Relaxed structures from a DFT study of SiOC(CH3)(CHC(CH3)(O)) adsorbed on Ru/Si-terminated CsCl-type RuSi(110)

They can include metastable forms and reference structures, such as a clean host or a free molecule. Learned potentials proposed many of the starting structures, and made any amorphous part.

A slab (C5H7O2Ru32Si33), relaxed in rev-vdW-DF2 with the first 32 atoms held:
79
Lattice="10.1525 0 0 -3.3842 9.5719 0 0 0 25" pbc="T T F"
Ru 0.846 1.196 6
Si 3.384 1.196 6
Ru 5.922 1.196 6
Si 8.46 1.196 6
Si 0 3.59 6
Ru 2.538 3.59 6
Si 5.076 3.59 6
Ru 7.614 3.59 6
Ru -0.846 5.982 6
Si 1.692 5.982 6
Ru 4.23 5.982 6
Si 6.768 5.982 6
Si -1.692 8.375 6
Ru 0.846 8.375 6
Si 3.384 8.375 6
Ru 5.922 8.375 6
Si 0 0 8.072
Ru 2.538 0 8.072
Si 5.076 0 8.072
Ru 7.614 0 8.072
Ru -0.846 2.393 8.072
Si 1.692 2.393 8.072
Ru 4.23 2.393 8.072
Si 6.768 2.393 8.072
Si -1.692 4.786 8.072
Ru 0.846 4.786 8.072
Si 3.384 4.786 8.072
Ru 5.922 4.786 8.072
Ru -2.538 7.179 8.072
Si 0 7.179 8.072
Ru 2.538 7.179 8.072
Si 5.076 7.179 8.072
Ru 0.855 1.177 10.082
Ru 5.923 1.193 10.123
Si 8.488 1.229 10.129
Ru 2.594 3.589 10.091
Ru 7.601 3.593 10.072
Ru -0.847 5.977 10.089
Ru 4.202 6.01 10.129
Ru 0.833 8.357 10.122
Ru 5.903 8.389 10.116
Si 3.352 1.24 10.242
Si 0.023 3.58 10.189
Si 5.089 3.611 10.2
Si 1.668 5.942 10.157
Si 6.781 5.986 10.168
Si -1.705 8.365 10.176
Si 3.389 8.36 10.206
Ru 9.255 2.405 12.101
Ru 0.857 4.766 12.129
Ru 5.956 4.823 12.123
Ru -2.51 7.191 12.123
Si 1.62 9.571 12.054
Ru 2.54 0.103 12.246
Si 6.765 2.404 12.231
Ru 2.517 7.175 12.234
Si 5.137 7.157 12.206
Ru 4.231 9.565 12.2
Si -0.001 0.025 12.258
Ru 4.281 2.375 12.254
Si 3.377 4.747 12.264
Si -1.674 4.806 12.288
Si -0.007 7.193 12.323
Si 1.495 2.402 12.734
Si 3.071 8.628 14.001
C 2.612 0.966 14.336
O 1.559 1.951 14.368
C 3.871 1.777 14.519
H 3.669 2.81 14.825
C 5.112 1.316 14.949
O 2 9.569 14.957
H 7.144 1.979 15.152
H -2.031 9.027 15.224
H -0.285 8.693 15.383
C -1.047 9.482 15.393
H 5.914 3.25 15.462
C 6.148 2.185 15.579
H 2.338 0.393 16.389
H 6.203 1.939 16.653

A slab (C5H7O2Ru32Si33), relaxed in rev-vdW-DF2 with the first 32 atoms held:
79
Lattice="10.1525 0 0 -3.3842 9.5719 0 0 0 25" pbc="T T F"
Ru 0.846 1.196 6
Si 3.384 1.196 6
Ru 5.922 1.196 6
Si 8.46 1.196 6
Si 0 3.59 6
Ru 2.538 3.59 6
Si 5.076 3.59 6
Ru 7.614 3.59 6
Ru -0.846 5.982 6
Si 1.692 5.982 6
Ru 4.23 5.982 6
Si 6.768 5.982 6
Si -1.692 8.375 6
Ru 0.846 8.375 6
Si 3.384 8.375 6
Ru 5.922 8.375 6
Si 0 0 8.072
Ru 2.538 0 8.072
Si 5.076 0 8.072
Ru 7.614 0 8.072
Ru -0.846 2.393 8.072
Si 1.692 2.393 8.072
Ru 4.23 2.393 8.072
Si 6.768 2.393 8.072
Si -1.692 4.786 8.072
Ru 0.846 4.786 8.072
Si 3.384 4.786 8.072
Ru 5.922 4.786 8.072
Ru -2.538 7.179 8.072
Si 0 7.179 8.072
Ru 2.538 7.179 8.072
Si 5.076 7.179 8.072
Ru 0.839 1.199 10.145
Si 3.422 1.235 10.147
Ru 5.924 1.206 10.086
Ru 2.536 3.582 10.086
Ru 7.655 3.57 10.119
Ru -0.868 5.996 10.128
Ru 4.227 5.981 10.082
Ru 5.952 8.343 10.123
Ru 0.815 8.402 10.117
Si 8.442 1.211 10.195
Si 0 3.593 10.211
Si 5.079 3.597 10.174
Si 6.747 5.948 10.153
Si 1.704 5.982 10.167
Si -1.684 8.368 10.212
Si 3.376 8.373 10.164
Si 10.031 0.016 12.109
Ru 4.254 2.407 12.124
Ru 0.892 4.793 12.125
Ru 5.915 4.794 12.115
Ru 2.546 7.19 12.117
Ru 4.186 9.544 12.111
Ru 2.525 0.021 12.213
Si 1.745 2.423 12.204
Ru 9.275 2.419 12.244
Si 8.452 4.803 12.25
Ru -2.51 7.181 12.245
Si 0.07 7.155 12.222
Si 6.754 2.388 12.268
Si 3.402 4.822 12.313
Si 5.067 7.167 12.322
Si 1.663 9.568 12.322
Si -1.978 8.627 13.973
O -0.425 1.849 14.351
H 0.528 4.436 14.775
H -1.167 4.212 15.222
C 0.037 2.448 15.356
C -0.141 3.928 15.504
O -2.537 9.088 15.491
C 1.201 0.445 16.4
C 0.802 1.753 16.367
H 0.097 4.289 16.512
H -0.353 9.137 17.03
H 1.143 2.364 17.203
C -1.303 9.475 17.478
H -1.772 8.592 17.939
H 2.297 0.65 18.249

A slab (C5H7O2Ru32Si33), relaxed in rev-vdW-DF2 with the first 32 atoms held:
79
Lattice="10.1525 0 0 -3.3842 9.5719 0 0 0 25" pbc="T T F"
Ru 0.846 1.196 6
Si 3.384 1.196 6
Ru 5.922 1.196 6
Si 8.46 1.196 6
Si 0 3.59 6
Ru 2.538 3.59 6
Si 5.076 3.59 6
Ru 7.614 3.59 6
Ru -0.846 5.982 6
Si 1.692 5.982 6
Ru 4.23 5.982 6
Si 6.768 5.982 6
Si -1.692 8.375 6
Ru 0.846 8.375 6
Si 3.384 8.375 6
Ru 5.922 8.375 6
Si 0 0 8.072
Ru 2.538 0 8.072
Si 5.076 0 8.072
Ru 7.614 0 8.072
Ru -0.846 2.393 8.072
Si 1.692 2.393 8.072
Ru 4.23 2.393 8.072
Si 6.768 2.393 8.072
Si -1.692 4.786 8.072
Ru 0.846 4.786 8.072
Si 3.384 4.786 8.072
Ru 5.922 4.786 8.072
Ru -2.538 7.179 8.072
Si 0 7.179 8.072
Ru 2.538 7.179 8.072
Si 5.076 7.179 8.072
Ru 0.897 1.169 10.135
Ru 5.917 1.192 10.082
Ru 2.491 3.614 10.135
Ru 7.618 3.594 10.079
Ru -0.848 5.972 10.133
Ru 4.206 6.002 10.109
Ru 0.843 8.382 10.138
Si 3.419 8.411 10.137
Ru 5.955 8.355 10.105
Si 3.389 1.202 10.209
Si 8.45 1.211 10.168
Si -0.022 3.565 10.16
Si 5.081 3.581 10.159
Si 1.701 5.971 10.211
Si 6.754 5.969 10.197
Si -1.702 8.379 10.206
Ru 7.629 0.011 12.106
Ru -0.845 2.396 12.115
Ru 4.249 2.406 12.12
Ru 5.906 4.74 12.115
Si -0.073 7.206 12.066
Si 5.113 0.031 12.213
Si 10.113 0.046 12.176
Si 3.43 4.756 12.236
Ru 2.549 7.192 12.202
Ru 7.58 7.17 12.198
Si 1.695 2.418 12.277
Si 8.423 4.737 12.265
Ru 0.821 4.829 12.261
Si 5.04 7.154 12.254
Ru -0.846 9.539 12.285
Si 6.769 2.388 12.379
Si 1.371 6.32 14.019
O -2.416 7.263 14.434
C -1.066 9.244 14.686
C -2.313 8.473 14.764
H 2.235 0.723 14.974
O 0.356 7.35 14.99
C 0.187 8.672 14.966
H 2.273 9.18 15.035
H 5.726 8.72 15.087
H -0.096 0.667 15.285
H 4.552 0.991 15.33
C 6.674 9.15 15.438
C 1.32 9.489 15.495
H 6.767 8.955 16.521
H 1.402 9.291 16.578

A slab (C5H7O2Ru32Si33), relaxed in rev-vdW-DF2 with the first 32 atoms held:
79
Lattice="10.1525 0 0 -3.3842 9.5719 0 0 0 25" pbc="T T F"
Ru 0.846 1.196 6
Si 3.384 1.196 6
Ru 5.922 1.196 6
Si 8.46 1.196 6
Si 0 3.59 6
Ru 2.538 3.59 6
Si 5.076 3.59 6
Ru 7.614 3.59 6
Ru -0.846 5.982 6
Si 1.692 5.982 6
Ru 4.23 5.982 6
Si 6.768 5.982 6
Si -1.692 8.375 6
Ru 0.846 8.375 6
Si 3.384 8.375 6
Ru 5.922 8.375 6
Si 0 0 8.072
Ru 2.538 0 8.072
Si 5.076 0 8.072
Ru 7.614 0 8.072
Ru -0.846 2.393 8.072
Si 1.692 2.393 8.072
Ru 4.23 2.393 8.072
Si 6.768 2.393 8.072
Si -1.692 4.786 8.072
Ru 0.846 4.786 8.072
Si 3.384 4.786 8.072
Ru 5.922 4.786 8.072
Ru -2.538 7.179 8.072
Si 0 7.179 8.072
Ru 2.538 7.179 8.072
Si 5.076 7.179 8.072
Ru 0.844 1.199 10.101
Ru 5.95 1.174 10.134
Ru 2.502 3.615 10.109
Ru 7.635 3.574 10.124
Ru -0.821 5.964 10.109
Ru 4.223 5.982 10.088
Si 3.363 8.344 10.147
Ru 0.844 8.374 10.09
Ru 5.895 8.389 10.119
Si 3.386 1.196 10.18
Si 8.464 1.183 10.193
Si 0.028 3.633 10.168
Si 5.062 3.605 10.17
Si 1.692 5.992 10.204
Si 6.767 5.99 10.18
Si -1.681 8.372 10.177
Ru 4.195 2.42 12.112
Ru 5.904 4.82 12.121
Ru -2.519 7.174 12.12
Ru 2.552 7.202 12.128
Ru -0.817 9.56 12.13
Ru 7.63 0.001 12.234
Ru -0.818 2.361 12.161
Si 1.691 2.355 12.235
Si 6.667 2.473 12.182
Ru 0.829 4.809 12.226
Si 3.398 4.807 12.247
Si 8.428 4.779 12.249
Si -3.31 9.527 12.212
Si 5.082 0.027 12.299
Si 0.003 7.201 12.267
Si 5.099 7.206 12.312
Si 8.253 1.421 13.96
O 0.951 4.527 14.475
C 0.202 3.833 15.205
H 5.84 3.752 15.198
H 1.437 2.075 15.255
O 7.915 2.087 15.486
C -1.172 4.237 15.471
H -1.343 5.317 15.462
C 7.894 3.446 15.682
C 0.82 2.675 15.942
C 6.542 3.962 16.025
H 6.557 5.043 16.21
H 0.081 2.046 16.451
H 1.502 3.099 16.698
H 6.16 3.438 16.916

A slab (C5H7O2Ru32Si33), relaxed in rev-vdW-DF2 with the first 32 atoms held:
79
Lattice="10.1525 0 0 -3.3842 9.5719 0 0 0 25" pbc="T T F"
Ru 0.846 1.196 6
Si 3.384 1.196 6
Ru 5.922 1.196 6
Si 8.46 1.196 6
Si 0 3.59 6
Ru 2.538 3.59 6
Si 5.076 3.59 6
Ru 7.614 3.59 6
Ru -0.846 5.982 6
Si 1.692 5.982 6
Ru 4.23 5.982 6
Si 6.768 5.982 6
Si -1.692 8.375 6
Ru 0.846 8.375 6
Si 3.384 8.375 6
Ru 5.922 8.375 6
Si 0 0 8.072
Ru 2.538 0 8.072
Si 5.076 0 8.072
Ru 7.614 0 8.072
Ru -0.846 2.393 8.072
Si 1.692 2.393 8.072
Ru 4.23 2.393 8.072
Si 6.768 2.393 8.072
Si -1.692 4.786 8.072
Ru 0.846 4.786 8.072
Si 3.384 4.786 8.072
Ru 5.922 4.786 8.072
Ru -2.538 7.179 8.072
Si 0 7.179 8.072
Ru 2.538 7.179 8.072
Si 5.076 7.179 8.072
Ru 0.839 1.193 10.086
Ru 2.54 3.593 10.081
Ru 7.565 3.611 10.142
Ru -0.871 5.999 10.101
Ru 4.221 5.971 10.119
Si -1.654 8.416 10.144
Ru 0.873 8.36 10.102
Ru 5.912 8.388 10.138
Si 3.381 1.215 10.175
Ru 5.986 1.16 10.155
Si 8.469 1.204 10.22
Si 0.005 3.582 10.158
Si 5.058 3.577 10.171
Si 1.677 5.97 10.19
Si 6.781 5.972 10.214
Si 3.373 8.38 10.201
Si 4.978 7.192 12.045
Ru 2.563 0.03 12.115
Ru -0.824 2.413 12.126
Ru 4.248 2.411 12.119
Ru 0.827 4.749 12.109
Si 0.037 0.015 12.203
Si 5.058 0.044 12.208
Si -1.654 4.767 12.241
Ru -2.509 7.205 12.192
Si -0.039 7.165 12.24
Ru 2.512 7.175 12.192
Si 6.78 2.419 12.281
Si 3.347 4.741 12.283
Ru 5.893 4.866 12.272
Si 1.713 2.407 12.368
Ru 4.258 9.499 12.383
Si 6.39 6.474 14.037
O 2.343 7.369 14.361
C 5.065 8.915 14.55
C 3.69 9.365 14.525
O 5.29 7.559 14.787
H -3.038 9.538 14.936
H 6.938 0.788 14.963
H 9.293 1.282 15.036
C 2.685 8.389 14.988
C 9.471 0.217 15.239
H 9.391 0.032 16.326
C 2.068 8.642 16.332
H 1.458 9.56 16.266
H 1.43 7.8 16.624
H 2.843 8.824 17.092
